Relaxed structures from a DFT study of As on Al's site in AlAs (F-43m)

They can include metastable forms and reference structures, such as a clean host or a free molecule. Learned potentials proposed many of the starting structures, and made any amorphous part.

A periodic cell (Al127As129, charge +2), relaxed in HSE06:
256
Lattice="-11.3653 11.3653 11.3653 11.3653 -11.3653 11.3653 11.3653 11.3653 -11.3653" pbc="T T T"
As 9.942 12.783 -9.942
Al 11.368 8.533 -8.522
Al 8.52 11.365 -8.52
As 12.786 7.109 -7.1
As 9.944 9.947 -7.103
As 7.096 12.786 -7.096
Al 8.529 8.522 -5.688
Al 5.68 11.358 -5.68
Al 8.521 14.202 -5.677
Al 5.675 17.041 -5.675
As 12.786 4.266 -4.256
As 4.267 7.098 -4.267
As 9.944 7.097 -4.268
As 7.109 9.945 -4.265
As 7.1 15.624 -4.258
As 4.258 18.466 -4.258
As 4.249 12.791 -4.249
Al 2.857 5.661 -2.858
Al 5.704 8.508 -2.858
Al 2.87 11.302 -2.87
Al 11.368 2.844 -2.832
Al 17.053 2.844 -2.836
Al 8.529 5.678 -2.844
Al 14.209 5.688 -2.836
Al 11.366 8.52 -2.845
Al 8.532 11.362 -2.843
Al 5.69 14.202 -2.836
Al 2.836 17.056 -2.835
As 7.103 1.421 -1.418
As 12.788 1.423 -1.417
As 18.468 1.419 -1.42
As 4.265 4.257 -1.42
As 9.944 4.262 -1.418
As 15.633 4.269 -1.42
As 1.424 7.077 -1.424
As 7.109 7.1 -1.42
As 12.784 7.103 -1.42
As 4.288 9.941 -1.424
As 9.948 9.943 -1.423
As 1.429 12.795 -1.429
As 7.113 12.787 -1.421
As 4.249 15.615 -1.425
As 1.421 18.479 -1.421
Al 2.87 8.495 -0.063
Al 0 0 0
Al 5.682 0 0
Al 11.365 0 0
Al 17.047 0 0
Al 2.843 2.833 -0.003
Al 8.52 2.846 -0.001
Al 14.21 2.846 0.001
Al 19.887 2.833 0.004
Al 0 5.655 0
Al 5.68 5.686 -0.007
Al 11.365 5.683 0
Al 8.532 8.522 -0.003
Al 14.198 8.522 0.004
As 0 11.366 0
Al 5.711 11.366 0
Al 5.68 17.046 0.008
Al 0 17.077 0
Al 2.87 14.236 0.063
As 1.423 -1.417 1.423
As 7.103 -1.42 1.419
As 18.468 -1.418 1.421
As 4.262 1.419 1.421
As 9.942 1.423 1.417
As 15.627 1.421 1.419
As 1.421 4.253 1.422
As 7.096 4.269 1.421
As 12.786 4.262 1.419
As 18.465 4.257 1.421
As -1.425 7.077 1.425
As 4.249 7.116 1.426
As 9.946 7.103 1.421
As 15.621 7.1 1.421
As 1.429 9.936 1.43
As 7.113 9.944 1.422
As 12.782 9.942 1.423
As -1.43 12.795 1.429
As 4.288 12.79 1.424
As 1.424 15.654 1.425
As -1.422 18.479 1.422
Al 5.687 -2.836 2.844
Al 2.845 0.001 2.846
Al 8.521 0.004 2.833
Al 14.208 -0.003 2.833
Al -0.004 2.833 2.844
Al 5.677 2.844 2.836
Al 11.362 2.844 2.833
Al 17.042 2.836 2.844
Al 2.836 5.675 2.836
Al 8.521 5.688 2.836
Al 14.201 5.678 2.844
Al 5.69 8.53 2.836
Al 11.364 8.52 2.846
Al 8.532 11.369 2.844
Al -2.836 17.056 2.836
Al -2.858 5.661 2.858
Al -0.064 8.495 2.871
Al -2.871 11.302 2.871
Al 2.87 11.429 2.871
Al 0.063 14.236 2.871
Al 5.704 14.223 2.858
Al 2.858 17.07 2.858
As 1.425 7.116 4.249
As 4.249 9.94 4.25
As -4.25 12.791 4.25
As -1.426 15.615 4.25
As 7.106 -4.258 4.265
As 4.268 -1.42 4.269
As 9.944 -1.421 4.253
As 15.63 -1.42 4.257
As 1.42 1.419 4.262
As 7.1 1.421 4.257
As 12.786 1.422 4.253
As -1.421 4.257 4.266
As 4.258 4.265 4.259
As 9.944 4.266 4.257
As 15.624 4.259 4.265
As -4.268 7.098 4.268
As 7.1 7.107 4.259
As 12.785 7.097 4.269
As -1.425 9.941 4.289
As 9.946 9.945 4.262
As 1.424 12.79 4.289
As 7.109 12.786 4.266
As 4.267 15.633 4.268
As -4.259 18.466 4.259
Al 5.69 -5.675 5.69
Al 11.372 -5.68 5.686
Al 14.223 -2.858 5.661
Al 2.844 -2.836 5.688
Al 8.529 -2.836 5.675
Al 0 0 5.683
Al 5.685 0.008 5.686
Al 11.365 0 5.655
Al 2.836 2.844 5.678
Al 14.201 2.836 5.675
Al 8.507 2.858 5.661
Al -0.008 5.686 5.68
Al 5.675 5.69 5.675
Al 11.358 5.68 5.686
Al -2.858 8.508 5.705
Al 2.836 8.53 5.691
Al 8.521 8.53 5.678
Al 14.201 8.522 5.688
Al -5.68 11.358 5.68
Al 0 11.366 5.711
Al 5.68 11.373 5.68
Al -2.836 14.202 5.691
Al 2.857 14.223 5.705
Al -5.676 17.041 5.675
Al 0.007 17.046 5.68
As 7.106 -7.1 7.107
As 4.265 -4.258 7.107
As 9.94 -4.249 7.116
As 1.419 -1.42 7.103
As 7.116 -1.425 7.116
As 12.789 -1.424 7.077
As -1.419 1.421 7.103
As 4.256 1.421 7.1
As 9.941 1.425 7.077
As 12.791 4.25 7.116
As 1.42 4.269 7.097
As 7.097 4.268 7.098
As -1.421 7.1 7.109
As 4.258 7.107 7.1
As 9.944 7.109 7.1
As -4.266 9.945 7.109
As 1.421 9.944 7.113
As 7.096 9.945 7.097
As -7.097 12.786 7.097
As -1.422 12.787 7.113
As 4.265 12.786 7.109
As -4.259 15.624 7.101
Al 8.529 -5.69 8.53
Al 11.428 -2.87 8.495
Al 5.674 -2.836 8.53
Al 2.832 0.004 8.522
Al 8.494 0.064 8.495
Al -0.001 2.846 8.52
Al 5.661 2.858 8.508
Al 11.302 2.871 8.495
Al -2.844 5.678 8.53
Al 2.836 5.688 8.522
Al 8.507 5.705 8.508
Al -5.688 8.522 8.53
Al -0.004 8.522 8.533
Al 5.677 8.53 8.522
Al 11.362 8.533 8.522
Al -8.52 11.364 8.52
Al -2.844 11.362 8.533
Al 2.843 11.369 8.533
Al 8.52 11.367 8.52
Al -5.678 14.202 8.522
As 9.944 -7.113 9.944
As 7.116 -4.249 9.94
As 4.252 -1.421 9.944
As 9.936 -1.429 9.936
As 1.417 1.423 9.943
As 7.076 1.425 9.941
As -1.419 4.263 9.945
As 4.256 4.266 9.945
As 9.941 4.289 9.941
As -4.269 7.097 9.945
As 1.42 7.103 9.947
As 7.099 7.109 9.945
As -7.104 9.947 9.945
As -1.424 9.943 9.949
As 4.262 9.945 9.947
As 9.942 9.949 9.943
As -9.943 12.783 9.943
Al 8.494 2.871 11.302
Al 5.685 -5.68 11.373
Al 8.495 -2.87 11.429
Al 0 0 11.366
Al 5.654 0 11.366
Al -2.833 2.844 11.369
Al 2.832 2.844 11.362
Al 0 5.683 11.366
Al 5.685 5.68 11.358
Al -8.522 8.533 11.369
Al -2.846 8.52 11.367
Al 2.845 8.52 11.364
Al 8.521 8.533 11.362
As 7.076 -1.424 12.79
As -1.417 1.423 12.789
As 4.252 1.422 12.787
As 7.116 4.25 12.791
As -4.257 4.266 12.786
As 1.418 4.262 12.786
As -7.1 7.109 12.786
As -1.421 7.103 12.784
As 4.268 7.097 12.786
As 1.423 9.943 12.783
Al 5.661 -2.857 14.223
Al 2.832 -0.003 14.209
Al 0.001 2.846 14.211
Al 5.674 2.836 14.201
Al -2.836 5.688 14.21
Al 2.844 5.678 14.202
Al 0.003 8.522 14.198
Al 5.687 8.522 14.201
As 4.256 -1.42 15.631
As 1.418 1.421 15.628
As -1.421 4.269 15.634
As 4.265 4.259 15.624
As 1.42 7.1 15.622
Al 0 0 17.048
Al 2.844 2.836 17.043
Al -2.836 2.844 17.053
As 1.42 -1.419 18.469
As -1.421 1.419 18.469
As 1.42 4.257 18.465
Al 0.003 2.833 19.887

A periodic cell (Al127As129, charge +1, net moment 1 μB), relaxed in HSE06:
256
Lattice="-11.3653 11.3653 11.3653 11.3653 -11.3653 11.3653 11.3653 11.3653 -11.3653" pbc="T T T"
Al 11.332 8.498 -8.497
Al 8.497 11.332 -8.497
As 7.1 7.101 -7.1
As 12.789 7.101 -7.101
As 9.942 9.943 -7.089
As 7.101 12.79 -7.101
Al 5.679 5.679 -5.679
Al 11.362 5.679 -5.678
Al 8.515 8.515 -5.671
Al 5.678 11.362 -5.678
As 7.103 4.261 -4.261
As 12.786 4.262 -4.262
As 4.261 7.103 -4.261
As 9.945 7.101 -4.259
As 7.101 9.945 -4.259
As 4.261 12.786 -4.261
Al 5.688 2.84 -2.839
Al 11.364 2.841 -2.841
Al 17.036 2.85 -2.85
Al 2.839 5.688 -2.839
Al 8.523 5.68 -2.838
Al 14.203 5.685 -2.842
Al 5.68 8.523 -2.838
Al 11.363 8.523 -2.837
Al 2.841 11.364 -2.841
Al 8.523 11.364 -2.837
Al 5.685 14.204 -2.842
Al 2.85 17.036 -2.85
As 1.469 1.469 -1.469
As 7.108 1.421 -1.421
As 12.784 1.421 -1.421
As 18.454 1.423 -1.423
As 4.264 4.264 -1.424
As 9.945 4.262 -1.42
As 15.624 4.264 -1.42
As 1.421 7.108 -1.421
As 7.103 7.103 -1.421
As 12.785 7.103 -1.42
As 4.262 9.945 -1.42
As 9.944 9.944 -1.419
As 1.421 12.785 -1.421
As 7.103 12.786 -1.42
As 4.264 15.624 -1.42
As 1.423 18.454 -1.423
As 0 0 0
Al 5.698 0 0
Al 11.365 0 0
Al 17.033 0 0
Al 8.528 2.842 0.002
Al 14.202 2.842 -0.001
Al 2.867 2.868 0.034
Al 0 5.698 0
Al 5.686 5.687 0.004
Al 11.365 5.683 0
Al 2.842 8.528 0.002
Al 8.524 8.524 0.001
Al 0 11.365 0
Al 5.682 11.365 0
Al 2.842 14.202 -0.001
Al 0 17.033 0
As 7.108 -1.421 1.421
As 12.784 -1.421 1.421
As 18.454 -1.423 1.423
As 4.276 1.423 1.423
As 9.946 1.421 1.421
As 15.622 1.421 1.421
As 1.422 4.276 1.423
As 7.106 4.264 1.421
As 12.785 4.262 1.421
As -1.421 7.108 1.421
As 4.264 7.106 1.421
As 9.945 7.103 1.42
As 1.421 9.946 1.421
As 7.103 9.945 1.42
As -1.421 12.785 1.421
As 4.262 12.785 1.421
As 1.421 15.622 1.421
As -1.423 18.454 1.423
As 1.469 -1.47 1.469
As -1.47 1.47 1.47
Al 5.688 -2.84 2.84
Al 11.364 -2.841 2.841
Al 8.528 0.002 2.843
Al 14.202 -0.002 2.843
Al 11.366 2.841 2.841
Al 17.042 2.84 2.84
Al -2.84 5.688 2.84
Al 8.527 5.685 2.842
Al 14.207 5.68 2.839
Al 0.001 8.528 2.843
Al 5.685 8.527 2.842
Al 11.367 8.523 2.837
Al -2.841 11.364 2.841
Al 2.841 11.366 2.841
Al 8.523 11.367 2.837
Al -0.002 14.202 2.843
Al 5.68 14.207 2.839
Al 2.839 17.042 2.84
Al 17.036 -2.85 2.85
Al 2.867 0.033 2.868
Al 5.694 2.85 2.85
Al 0.033 2.868 2.868
Al 2.85 5.694 2.85
Al -2.85 17.036 2.85
As 7.103 -4.261 4.261
As 12.786 -4.262 4.262
As 4.264 -1.424 4.264
As 9.945 -1.42 4.262
As 15.624 -1.42 4.264
As 1.422 1.423 4.276
As 7.106 1.42 4.264
As 12.785 1.42 4.262
As -1.425 4.264 4.264
As 4.264 4.265 4.265
As 9.944 4.262 4.262
As 15.627 4.261 4.261
As -4.261 7.103 4.261
As 1.42 7.106 4.264
As 7.104 7.104 4.262
As 12.786 7.101 4.259
As -1.421 9.945 4.262
As 4.262 9.944 4.262
As 9.944 9.944 4.257
As -4.262 12.786 4.262
As 1.42 12.785 4.262
As 7.101 12.786 4.259
As -1.421 15.624 4.264
As 4.261 15.627 4.261
Al 5.679 -5.679 5.679
Al 11.361 -5.679 5.679
Al 2.839 -2.84 5.688
Al 8.523 -2.838 5.681
Al 14.203 -2.842 5.685
Al 0 0 5.698
Al 5.686 0.004 5.687
Al 11.365 0 5.683
Al -2.84 2.84 5.688
Al 2.85 2.85 5.695
Al 8.527 2.842 5.685
Al 14.207 2.838 5.681
Al -5.679 5.679 5.679
Al 0.003 5.687 5.687
Al 5.686 5.686 5.686
Al 11.369 5.679 5.679
Al -2.839 8.523 5.681
Al 2.842 8.527 5.685
Al 8.525 8.526 5.677
Al -5.679 11.362 5.679
Al 0 11.365 5.683
Al 5.678 11.369 5.679
Al -2.842 14.204 5.685
Al 2.838 14.207 5.681
As 7.1 -7.101 7.101
As 12.789 -7.101 7.102
As 4.261 -4.261 7.103
As 9.945 -4.259 7.101
As 1.421 -1.421 7.108
As 7.103 -1.421 7.104
As 12.785 -1.42 7.104
As -1.421 1.421 7.108
As 4.264 1.42 7.107
As 9.945 1.42 7.104
As -4.261 4.261 7.103
As 1.42 4.264 7.107
As 7.104 4.262 7.104
As 12.786 4.259 7.101
As -7.101 7.101 7.101
As -1.421 7.104 7.104
As 4.262 7.104 7.104
As 9.941 7.101 7.102
As -4.259 9.945 7.101
As 1.42 9.945 7.104
As 7.101 9.941 7.102
As -7.102 12.79 7.102
As -1.42 12.786 7.104
As 4.259 12.786 7.102
Al 11.332 -8.498 8.498
Al 8.515 -5.671 8.515
Al 5.68 -2.838 8.523
Al 11.363 -2.837 8.523
Al 2.842 0.002 8.528
Al 8.524 0.001 8.524
Al 0.001 2.842 8.528
Al 5.685 2.842 8.527
Al 11.367 2.837 8.523
Al -2.839 5.68 8.523
Al 2.842 5.685 8.527
Al 8.525 5.677 8.526
Al -5.671 8.515 8.515
Al 0.001 8.524 8.524
Al 5.677 8.526 8.526
Al 11.399 8.498 8.498
Al -8.498 11.332 8.498
Al -2.837 11.364 8.523
Al 2.837 11.367 8.523
Al 8.497 11.399 8.498
As 9.942 -7.089 9.943
As 7.101 -4.259 9.945
As 4.262 -1.42 9.946
As 9.944 -1.419 9.945
As 1.421 1.421 9.946
As 7.103 1.42 9.945
As -1.421 4.262 9.946
As 4.262 4.262 9.945
As 9.944 4.257 9.944
As -4.259 7.101 9.945
As 1.42 7.103 9.945
As 7.101 7.101 9.941
As -7.089 9.942 9.943
As -1.42 9.944 9.945
As 4.257 9.944 9.944
As 9.896 9.896 9.896
Al 8.497 -8.497 11.332
Al -8.498 8.497 11.332
Al 5.678 -5.678 11.362
Al 2.841 -2.841 11.365
Al 8.523 -2.837 11.364
Al 0 0 11.365
Al 5.682 0 11.365
Al -2.841 2.841 11.365
Al 2.841 2.841 11.366
Al 8.523 2.837 11.367
Al -5.679 5.679 11.362
Al 0 5.683 11.365
Al 5.678 5.679 11.369
Al -2.837 8.523 11.364
Al 2.837 8.523 11.367
Al 8.497 8.498 11.399
As 7.101 -7.101 12.79
As 4.261 -4.262 12.786
As 1.421 -1.421 12.785
As 7.103 -1.42 12.786
As -1.421 1.421 12.785
As 4.262 1.42 12.785
As -4.262 4.262 12.786
As 1.42 4.262 12.785
As 7.101 4.259 12.786
As -7.101 7.101 12.79
As -1.42 7.103 12.786
As 4.259 7.101 12.786
Al 5.685 -2.842 14.204
Al 2.842 -0.002 14.203
Al -0.002 2.842 14.203
Al 5.68 2.838 14.207
Al -2.842 5.685 14.204
Al 2.838 5.68 14.208
As 4.264 -1.42 15.624
As 1.421 1.421 15.623
As -1.421 4.264 15.624
As 4.261 4.261 15.628
Al 2.85 -2.85 17.036
Al 0 0 17.033
Al -2.85 2.85 17.036
Al 2.839 2.84 17.043
As 1.423 -1.423 18.454
As -1.423 1.423 18.454

A periodic cell (Al127As129), relaxed in r2SCAN:
256
Lattice="-11.3575 11.3575 11.3575 11.3575 -11.3575 11.3575 11.3575 11.3575 -11.3575" pbc="T T T"
As 10.569 10.569 -10.569
As 12.83 9.882 -9.882
As 9.882 12.83 -9.881
Al 11.348 8.469 -8.469
Al 8.469 11.347 -8.469
As 7.1 7.1 -7.1
As 12.784 7.066 -7.066
As 9.934 9.933 -7.073
As 7.066 12.784 -7.066
Al 5.68 5.68 -5.679
Al 11.353 5.658 -5.658
Al 8.511 8.511 -5.662
Al 5.658 11.354 -5.658
Al 11.354 11.354 -5.663
As 7.104 4.263 -4.263
As 4.263 7.104 -4.263
As 9.939 7.094 -4.251
As 7.094 9.939 -4.251
As 12.781 4.247 -4.247
As 4.247 12.782 -4.247
Al 5.675 2.848 -2.848
Al 11.355 2.833 -2.833
Al 17.03 2.85 -2.85
Al 2.848 5.675 -2.848
Al 8.516 5.677 -2.835
Al 14.197 5.681 -2.839
Al 5.677 8.516 -2.835
Al 11.358 8.517 -2.836
Al 2.833 11.355 -2.833
Al 8.517 11.358 -2.836
Al 5.681 14.198 -2.839
Al 2.85 17.03 -2.85
As 7.094 1.423 -1.423
As 12.777 1.417 -1.417
As 18.439 1.422 -1.421
As 4.267 4.267 -1.425
As 9.938 4.258 -1.417
As 15.617 4.261 -1.419
As 1.423 7.094 -1.423
As 7.101 7.101 -1.417
As 12.779 7.099 -1.418
As 4.258 9.938 -1.417
As 9.939 9.939 -1.419
As 1.417 12.777 -1.417
As 7.099 12.779 -1.418
As 4.261 15.617 -1.419
As 1.421 18.439 -1.421
As 1.312 1.312 -1.312
Al 2.79 2.79 -0.111
Al 5.672 0.002 -0.002
Al 11.355 -0.001 0.001
Al 17.02 -0.004 0.004
Al 8.514 2.839 -0.001
Al 14.193 2.843 -0.001
Al 0.002 5.672 -0.002
Al 5.678 5.678 -0.005
Al 11.356 5.679 0.001
Al 2.839 8.514 -0.001
Al 8.519 8.519 0.001
Al -0.001 11.355 0.001
Al 5.679 11.356 0.001
Al 2.843 14.194 -0.001
Al -0.004 17.02 0.004
As 7.099 -1.415 1.415
As 12.776 -1.419 1.419
As 18.431 -1.424 1.424
As 9.937 1.423 1.42
As 15.612 1.424 1.421
As 4.254 1.453 1.385
As 1.453 4.255 1.385
As 7.102 4.265 1.419
As 12.777 4.262 1.422
As -1.415 7.099 1.415
As 4.265 7.102 1.419
As 9.94 7.101 1.421
As 1.423 9.937 1.42
As 7.101 9.94 1.421
As -1.419 12.777 1.419
As 4.262 12.777 1.422
As 1.424 15.612 1.421
As -1.424 18.431 1.424
Al 5.679 -2.831 2.831
Al 11.357 -2.838 2.838
Al 17.019 -2.846 2.846
Al 8.517 0.002 2.837
Al 14.193 0.001 2.84
Al 2.864 0.068 2.837
Al 5.676 2.843 2.826
Al 11.356 2.843 2.841
Al 17.034 2.84 2.839
Al 0.068 2.864 2.837
Al -2.831 5.679 2.831
Al 2.843 5.676 2.826
Al 8.52 5.683 2.84
Al 14.195 5.683 2.842
Al 0.002 8.517 2.837
Al 5.682 8.52 2.84
Al 11.36 8.52 2.84
Al -2.838 11.357 2.838
Al 2.843 11.356 2.841
Al 8.52 11.36 2.84
Al 0.001 14.193 2.84
Al 5.683 14.195 2.842
Al -2.846 17.019 2.846
Al 2.839 17.034 2.839
As 4.244 -1.416 4.242
As -1.416 4.244 4.242
As 7.094 -4.254 4.254
As 12.775 -4.256 4.256
As 9.937 -1.417 4.256
As 15.609 -1.418 4.263
As 1.421 1.422 4.276
As 7.093 1.422 4.252
As 12.775 1.421 4.259
As 4.262 4.262 4.255
As 9.938 4.265 4.263
As 15.617 4.263 4.257
As -4.254 7.094 4.254
As 1.422 7.093 4.252
As 7.103 7.103 4.264
As 12.78 7.106 4.264
As -1.417 9.937 4.256
As 4.265 9.938 4.263
As 9.943 9.943 4.258
As -4.256 12.775 4.256
As 1.421 12.775 4.259
As 7.106 12.78 4.264
As -1.418 15.609 4.263
As 4.262 15.617 4.257
Al 5.681 -5.677 5.677
Al 11.363 -5.68 5.68
Al 2.839 -2.839 5.681
Al 8.518 -2.838 5.675
Al 14.192 -2.841 5.68
Al 5.675 0.001 5.67
Al 11.357 -0.001 5.678
Al -2.839 2.84 5.681
Al 2.85 2.85 5.685
Al 8.516 2.838 5.674
Al 14.196 2.84 5.676
Al -5.677 5.681 5.677
Al 0.001 5.675 5.67
Al 5.681 5.681 5.677
Al 11.358 5.687 5.683
Al -2.838 8.518 5.675
Al 2.838 8.516 5.674
Al 8.526 8.526 5.678
Al -5.68 11.363 5.68
Al -0.001 11.357 5.678
Al 5.687 11.358 5.683
Al -2.841 14.193 5.68
Al 2.84 14.196 5.676
As 7.102 -7.095 7.095
As 12.782 -7.091 7.091
As 4.262 -4.257 7.098
As 9.938 -4.255 7.092
As 1.424 -1.421 7.103
As 7.094 -1.419 7.092
As 12.775 -1.42 7.1
As -1.421 1.424 7.103
As 4.261 1.419 7.098
As 9.936 1.419 7.095
As -4.257 4.263 7.098
As 1.419 4.261 7.098
As 7.1 4.259 7.095
As 12.776 4.26 7.096
As -7.095 7.102 7.095
As -1.419 7.094 7.092
As 4.259 7.1 7.095
As 9.941 7.115 7.114
As -4.255 9.938 7.092
As 1.419 9.936 7.095
As 7.115 9.941 7.114
As -7.091 12.782 7.091
As -1.42 12.775 7.1
As 4.26 12.776 7.096
Al 8.532 -5.682 8.514
Al 5.683 -2.842 8.52
Al 11.359 -2.843 8.519
Al 2.843 0.001 8.522
Al 8.517 -0.001 8.514
Al 0.001 2.843 8.521
Al 5.681 2.839 8.517
Al 11.358 2.836 8.515
Al -2.842 5.683 8.52
Al 2.839 5.681 8.517
Al 8.518 5.676 8.518
Al -5.682 8.532 8.514
Al -0.002 8.517 8.514
Al 5.676 8.518 8.518
Al 11.426 8.52 8.494
Al -2.843 11.359 8.519
Al 2.836 11.358 8.515
Al 8.52 11.426 8.494
Al 11.469 -8.567 8.568
Al -8.567 11.469 8.568
As 9.973 -7.103 9.905
As 7.106 -4.264 9.935
As 4.262 -1.421 9.938
As 9.938 -1.42 9.935
As 1.417 1.417 9.938
As 7.099 1.418 9.936
As 4.247 4.247 9.934
As -1.422 4.262 9.938
As 9.937 4.255 9.934
As -4.264 7.106 9.935
As 1.418 7.099 9.936
As 7.066 7.066 9.931
As -1.42 9.938 9.935
As 4.254 9.937 9.934
As 9.881 9.882 9.885
As -7.103 9.973 9.905
Al 8.52 -8.494 11.289
Al -8.494 8.52 11.289
Al 5.687 -5.683 11.357
Al 2.843 -2.841 11.359
Al 8.52 -2.84 11.355
Al -0.001 -0.001 11.36
Al 5.679 -0.001 11.359
Al -2.841 2.843 11.359
Al 2.833 2.833 11.36
Al 8.517 2.836 11.357
Al -5.683 5.687 11.357
Al -0.001 5.679 11.359
Al 5.658 5.658 11.361
Al -2.84 8.52 11.355
Al 2.836 8.517 11.357
Al 8.469 8.469 11.367
As 7.115 -7.114 12.774
As 4.265 -4.263 12.777
As 1.423 -1.42 12.778
As 7.101 -1.421 12.775
As -1.42 1.423 12.778
As 4.258 1.417 12.777
As -4.264 4.265 12.777
As 1.417 4.258 12.777
As 7.094 4.251 12.776
As -7.114 7.116 12.773
As -1.421 7.101 12.775
As 4.251 7.094 12.776
Al 5.682 -2.84 14.195
Al 2.839 0.001 14.201
Al 0.001 2.839 14.201
Al 5.677 2.835 14.199
Al -2.84 5.683 14.195
Al 2.835 5.677 14.199
As 4.265 -1.419 15.613
As 1.423 1.423 15.621
As -1.419 4.265 15.613
As 4.263 4.263 15.611
Al 2.843 -2.826 17.039
Al 0.002 0.002 17.043
Al -2.826 2.843 17.039
Al 2.848 2.848 17.04
As 1.453 -1.385 18.461
As -1.385 1.453 18.46
